Relaxed surfaces of WCuPd2Te4 (P-42m)

Miller indices refer to the conventional cell with roughly a = 6.0 Å, c = 5.9 Å. A slab's termination, or an adsorbate's site, needn't be the most stable one. Unless it was free, the lattice is the bulk crystal's, which may come from another functional.

A (001) slab (2 Cu, 4 Pd, 8 Te and 2 W atoms), relaxed in RPBE with the first 9 atoms held:
16
Lattice="6.2217 0 0 0 6.2217 0 0 0 25.4654" pbc="T T F"
Cu 0 0 6.498
Te 4.656 1.566 7.63
Te 1.566 4.656 7.63
W 0 0 9.18
Pd 3.111 0 9.18
Pd 0 3.111 9.18
Te 1.503 1.503 10.724
Te 4.718 4.718 10.724
Cu 0 0 12.241
Te 4.698 1.524 13.738
Te 1.524 4.698 13.738
W 0 0 15.247
Pd 3.111 0 15.322
Pd 0 3.111 15.322
Te 1.438 1.438 16.844
Te 4.784 4.784 16.844

A (001) slab (2 Cu, 4 Pd, 8 Te and 2 W atoms), relaxed in RPBE with the first 10 atoms held:
16
Lattice="6.2217 0 0 0 6.2217 0 0 0 25.4654" pbc="T T F"
Te 1.443 1.443 6.087
Te 4.779 4.779 6.087
Pd 3.111 0 7.615
Pd 0 3.111 7.615
W 0 0 7.675
Te 4.718 1.503 9.208
Te 1.503 4.718 9.208
Cu 0 0 10.724
Te 1.503 1.503 12.241
Te 4.718 4.718 12.241
W 0 0 13.777
Pd 3.111 0 13.787
Pd 0 3.111 13.787
Te 4.656 1.566 15.334
Te 1.566 4.656 15.334
Cu 0 0 16.463

A (001) slab with CO added as an adsorbate (1 C, 2 Cu, 1 O, 4 Pd, 8 Te and 2 W atoms), relaxed in RPBE with the first 10 atoms held:
18
Lattice="6.2217 0 0 0 6.2217 0 0 0 25.4654" pbc="T T F"
Te 1.443 1.443 6.087
Te 4.779 4.779 6.087
Pd 3.111 0 7.615
Pd 0 3.111 7.615
W 0 0 7.675
Te 4.718 1.503 9.208
Te 1.503 4.718 9.208
Cu 0 0 10.724
Te 1.503 1.503 12.241
Te 4.718 4.718 12.241
W 0.001 0.001 13.771
Pd 3.065 0.026 13.861
Pd 0.026 3.066 13.861
Te 4.74 1.465 15.399
Te 1.464 4.741 15.4
Cu 1.211 1.211 15.852
C 1.732 1.733 17.541
O 1.989 1.992 18.631

A (001) slab (2 Cu, 4 Pd, 8 Te and 2 W atoms), relaxed in RPBE with the first 10 atoms held:
16
Lattice="6.2217 0 0 0 6.2217 0 0 0 25.4654" pbc="T T F"
Te 1.443 1.443 6.087
Te 4.779 4.779 6.087
Pd 3.111 0 7.615
Pd 0 3.111 7.615
W 0 0 7.675
Te 4.718 1.503 9.208
Te 1.503 4.718 9.208
Cu 0 0 10.724
Te 1.503 1.503 12.241
Te 4.718 4.718 12.241
Pd 3.118 0.021 13.847
Pd 0.022 3.118 13.847
W 6.215 6.216 13.781
Cu 2.51 2.51 14.624
Te 4.786 1.463 15.449
Te 1.462 4.786 15.449
